Relaxed structures: Fm-3m TiN(100) on P42/mnm RuO2(110)

9 cells of TiN(100) on 4 of RuO2(110), with [01-1] along [1-12]; the film is strained by −0.5% and −2.0% in the plane and +0.7% along its normal. The learned potential PET-MAD placed the film on the substrate, for up to three pairs of terminations. DFT then relaxed up to 6 Å on each side of the interface, with the rest of the substrate held and the rest of the film rigid, and the same atoms of each slab alone.

The interface (54 N, 64 O, 32 Ru and 54 Ti atoms), relaxed in r2SCAN+rVV10:
204
Lattice="6.2205 6.3195 0 -6.2205 6.3195 0 0 0 38.4" pbc="T T F"
O -0.004 0.005 6.983
O -3.115 6.324 6.983
O -0.004 6.324 6.983
O 3.106 6.324 6.983
O -1.554 1.961 8.107
O 1.556 1.961 8.107
O -1.553 4.363 8.106
O 1.558 4.363 8.106
Ru -4.668 6.321 8.075
Ru -1.557 6.321 8.075
Ru 1.553 6.32 8.075
Ru 4.663 6.321 8.075
O -1.554 8.28 8.107
O 1.556 8.28 8.107
O -1.553 10.682 8.106
O 1.558 10.682 8.106
Ru -3.108 3.162 8.252
Ru 0.002 3.162 8.252
Ru 3.112 3.162 8.252
Ru 0.002 9.482 8.252
O 0.002 0.001 9.365
O -3.109 6.321 9.365
O 0.002 6.321 9.365
O 3.112 6.321 9.365
O -0.001 3.159 10.121
O 3.109 3.159 10.121
O -0.001 9.479 10.121
O 3.109 9.479 10.121
Ru 0.001 0.002 11.305
Ru -1.555 3.16 11.335
Ru 1.555 3.16 11.335
O -4.664 5.1 11.321
O -1.553 5.1 11.321
O 1.557 5.1 11.321
O 4.667 5.1 11.321
Ru -3.109 6.322 11.305
Ru 0.001 6.322 11.305
Ru 3.112 6.322 11.305
O -4.664 7.54 11.32
O -1.554 7.54 11.32
O 1.556 7.54 11.32
O 4.667 7.54 11.32
Ru -1.555 9.48 11.335
Ru 1.555 9.48 11.335
O -3.11 3.16 12.554
O 0 3.16 12.554
O 3.11 3.16 12.554
O 0 9.479 12.554
O 0 0 13.255
O -3.11 6.319 13.255
O 0 6.319 13.255
O 3.11 6.319 13.255
O -1.562 1.937 14.479
O 1.552 1.933 14.479
Ru -3.112 3.162 14.465
Ru -0.002 3.16 14.469
Ru 3.108 3.157 14.465
O -1.55 4.384 14.481
O 1.554 4.382 14.497
Ru -4.668 6.319 14.497
Ru -1.551 6.319 14.493
Ru 1.559 6.319 14.512
Ru 4.66 6.319 14.501
O -1.55 8.254 14.481
O 1.554 8.257 14.497
Ru -0.002 9.479 14.469
O -1.562 10.702 14.48
O 1.551 10.705 14.48
O -3.11 6.319 15.708
O 0 6.32 15.708
O 3.12 6.319 15.714
O 6.212 6.319 15.721
O 0.006 3.124 16.4
O -3.117 3.199 16.388
O -3.116 9.438 16.388
O 0.006 9.512 16.4
Ru 1.563 2.998 17.58
Ru -1.558 3.186 17.588
O -1.451 5.116 17.63
O -4.691 5.186 17.63
Ru -3.049 6.319 17.6
Ru 0.132 6.319 17.634
Ru 6.116 6.319 17.623
O -4.691 7.451 17.631
O -1.451 7.521 17.629
Ru -1.558 9.451 17.588
Ru 1.563 9.64 17.581
O 4.542 5.09 17.688
Ru 2.96 6.319 17.654
O 4.542 7.548 17.689
O 1.545 4.964 18.24
O 1.545 7.674 18.239
O -3.094 3.594 18.816
O -3.095 9.043 18.816
O 0 2.94 18.869
O 0 9.698 18.87
Ti 1.261 4.193 20.041
Ti 1.26 8.446 20.041
Ti -2.82 4.152 20.548
N 5.537 6.319 20.521
Ti -2.82 8.486 20.547
Ti -0.648 2.132 20.551
N -2.798 6.319 20.554
Ti -0.648 10.506 20.553
N 1.342 6.319 20.667
Ti 3.421 6.319 20.742
N 1.383 2.114 20.79
N -0.713 4.268 20.781
N 3.416 4.277 20.769
Ti -4.832 6.319 20.753
Ti -0.741 6.319 20.759
N -0.714 8.37 20.781
N 3.417 8.361 20.769
N 1.383 10.524 20.79
N -0.709 2.091 22.735
N -4.856 6.319 22.749
N -0.709 10.547 22.734
Ti 1.369 2.168 22.826
N -2.781 4.221 22.776
Ti -0.688 4.2 22.818
N 1.359 4.226 22.826
Ti 3.408 4.205 22.797
Ti -2.783 6.319 22.837
N -0.719 6.319 22.779
Ti 1.357 6.319 22.794
N 3.441 6.319 22.767
Ti 5.51 6.32 22.811
N -2.781 8.418 22.776
Ti -0.688 8.437 22.818
N 1.359 8.412 22.826
Ti 3.409 8.433 22.797
Ti 1.37 10.469 22.826
Ti -0.699 2.118 24.913
Ti -2.799 4.193 24.925
N 3.438 4.221 24.946
Ti -4.856 6.319 24.884
N -2.782 6.319 24.946
Ti -0.718 6.32 24.909
N 1.361 6.319 24.946
Ti 3.441 6.319 24.906
N 5.508 6.319 24.938
Ti -2.799 8.444 24.925
N 3.438 8.417 24.946
Ti -0.699 10.519 24.912
N 1.361 2.106 24.954
N -0.712 4.217 24.953
Ti 1.366 4.197 24.956
N -0.712 8.421 24.953
Ti 1.366 8.44 24.957
N 1.361 10.532 24.953
N -0.71 2.105 27.035
N -2.784 4.212 27.035
N 1.363 4.212 27.035
N -4.857 6.318 27.035
N -0.71 6.318 27.035
N 3.437 6.318 27.035
N -2.784 8.425 27.035
N 1.363 8.425 27.035
N -0.71 10.531 27.035
Ti 1.362 2.106 27.068
Ti -0.711 4.213 27.068
Ti 3.436 4.213 27.068
Ti -2.785 6.319 27.068
Ti 1.362 6.319 27.068
Ti 5.509 6.319 27.068
Ti -0.711 8.426 27.068
Ti 3.436 8.426 27.068
Ti 1.362 10.532 27.068
Ti -0.713 2.103 29.154
N 1.362 2.103 29.175
Ti -2.787 4.21 29.154
N -0.712 4.21 29.175
Ti 1.36 4.21 29.154
N 3.435 4.21 29.175
Ti -4.86 6.316 29.154
N -2.785 6.316 29.175
Ti -0.713 6.316 29.154
N 1.362 6.316 29.175
Ti 3.434 6.316 29.154
N 5.509 6.316 29.175
Ti -2.787 8.423 29.154
N -0.712 8.423 29.175
Ti 1.36 8.423 29.154
N 3.435 8.423 29.175
Ti -0.713 10.529 29.154
N 1.362 10.529 29.175
Ti 1.362 2.103 31.169
Ti -0.711 4.209 31.169
Ti 3.436 4.209 31.169
Ti -2.785 6.316 31.169
Ti 1.362 6.316 31.169
Ti 5.509 6.316 31.169
Ti -0.711 8.422 31.169
Ti 3.436 8.422 31.169
Ti 1.362 10.529 31.169
N -0.711 2.106 31.366
N -2.784 4.212 31.366
N 1.363 4.212 31.366
N -4.858 6.319 31.366
N -0.711 6.319 31.366
N 3.436 6.319 31.366
N -2.784 8.425 31.366
N 1.363 8.425 31.366
N -0.711 10.532 31.366

The strained slab of Fm-3m TiN(100) alone (54 N and 54 Ti atoms), relaxed in r2SCAN+rVV10:
108
Lattice="6.2205 6.3195 0 -6.2205 6.3195 0 0 0 24" pbc="T T F"
N 1.319 2.108 6.654
N -0.754 4.214 6.654
N 3.392 4.214 6.654
N -2.828 6.321 6.654
N 1.319 6.321 6.654
N 5.466 6.321 6.654
N -0.755 8.427 6.654
N 3.392 8.427 6.654
N 1.319 10.534 6.654
Ti -0.754 2.108 6.837
Ti -2.828 4.214 6.837
Ti 1.319 4.214 6.837
Ti -4.902 6.321 6.837
Ti -0.755 6.321 6.837
Ti 3.393 6.321 6.837
Ti -2.828 8.427 6.837
Ti 1.319 8.427 6.837
Ti -0.754 10.534 6.837
N -0.754 2.108 8.813
N -2.828 4.215 8.813
N 1.319 4.215 8.813
N -4.901 6.321 8.813
N -0.754 6.321 8.813
N 3.392 6.321 8.813
N -2.828 8.427 8.813
N 1.319 8.427 8.813
N -0.754 10.534 8.813
Ti 1.319 2.108 8.878
Ti -0.755 4.214 8.878
Ti 3.393 4.214 8.878
Ti -2.828 6.321 8.878
Ti 1.319 6.321 8.878
Ti 5.466 6.321 8.878
Ti -0.755 8.428 8.878
Ti 3.393 8.428 8.878
Ti 1.319 10.534 8.878
Ti -0.755 2.108 10.922
Ti -2.828 4.215 10.922
Ti 1.319 4.214 10.922
Ti -4.902 6.321 10.922
Ti -0.755 6.321 10.922
Ti 3.393 6.321 10.922
Ti -2.828 8.427 10.922
Ti 1.319 8.427 10.922
Ti -0.755 10.534 10.922
N 1.319 2.108 10.978
N -0.755 4.215 10.978
N 3.392 4.215 10.978
N -2.828 6.321 10.978
N 1.319 6.321 10.978
N 5.466 6.321 10.978
N -0.754 8.428 10.978
N 3.392 8.428 10.978
N 1.319 10.534 10.978
N -0.754 2.107 13.048
N -2.827 4.214 13.048
N 1.32 4.214 13.048
N -4.901 6.32 13.048
N -0.754 6.32 13.048
N 3.393 6.32 13.048
N -2.827 8.427 13.048
N 1.32 8.427 13.048
N -0.754 10.533 13.048
Ti 1.319 2.108 13.081
Ti -0.755 4.215 13.081
Ti 3.392 4.215 13.081
Ti -2.828 6.321 13.081
Ti 1.319 6.321 13.081
Ti 5.466 6.321 13.081
Ti -0.755 8.428 13.081
Ti 3.392 8.428 13.081
Ti 1.319 10.534 13.081
Ti -0.757 2.106 15.166
N 1.318 2.105 15.188
Ti -2.83 4.212 15.166
N -0.755 4.212 15.188
Ti 1.317 4.212 15.166
N 3.392 4.212 15.188
Ti -4.904 6.319 15.166
N -2.829 6.318 15.188
Ti -0.757 6.319 15.166
N 1.318 6.318 15.188
Ti 3.39 6.319 15.166
N 5.465 6.318 15.188
Ti -2.83 8.425 15.166
N -0.755 8.425 15.188
Ti 1.317 8.425 15.166
N 3.392 8.425 15.188
Ti -0.757 10.531 15.166
N 1.318 10.531 15.188
Ti 1.319 2.105 17.181
Ti -0.755 4.211 17.181
Ti 3.392 4.211 17.181
Ti -2.828 6.318 17.181
Ti 1.319 6.318 17.181
Ti 5.466 6.318 17.181
Ti -0.755 8.424 17.181
Ti 3.392 8.424 17.181
Ti 1.319 10.531 17.181
N -0.754 2.108 17.379
N -2.828 4.214 17.379
N 1.319 4.214 17.379
N -4.901 6.321 17.379
N -0.754 6.321 17.379
N 3.393 6.321 17.379
N -2.828 8.427 17.379
N 1.319 8.427 17.379
N -0.754 10.534 17.379
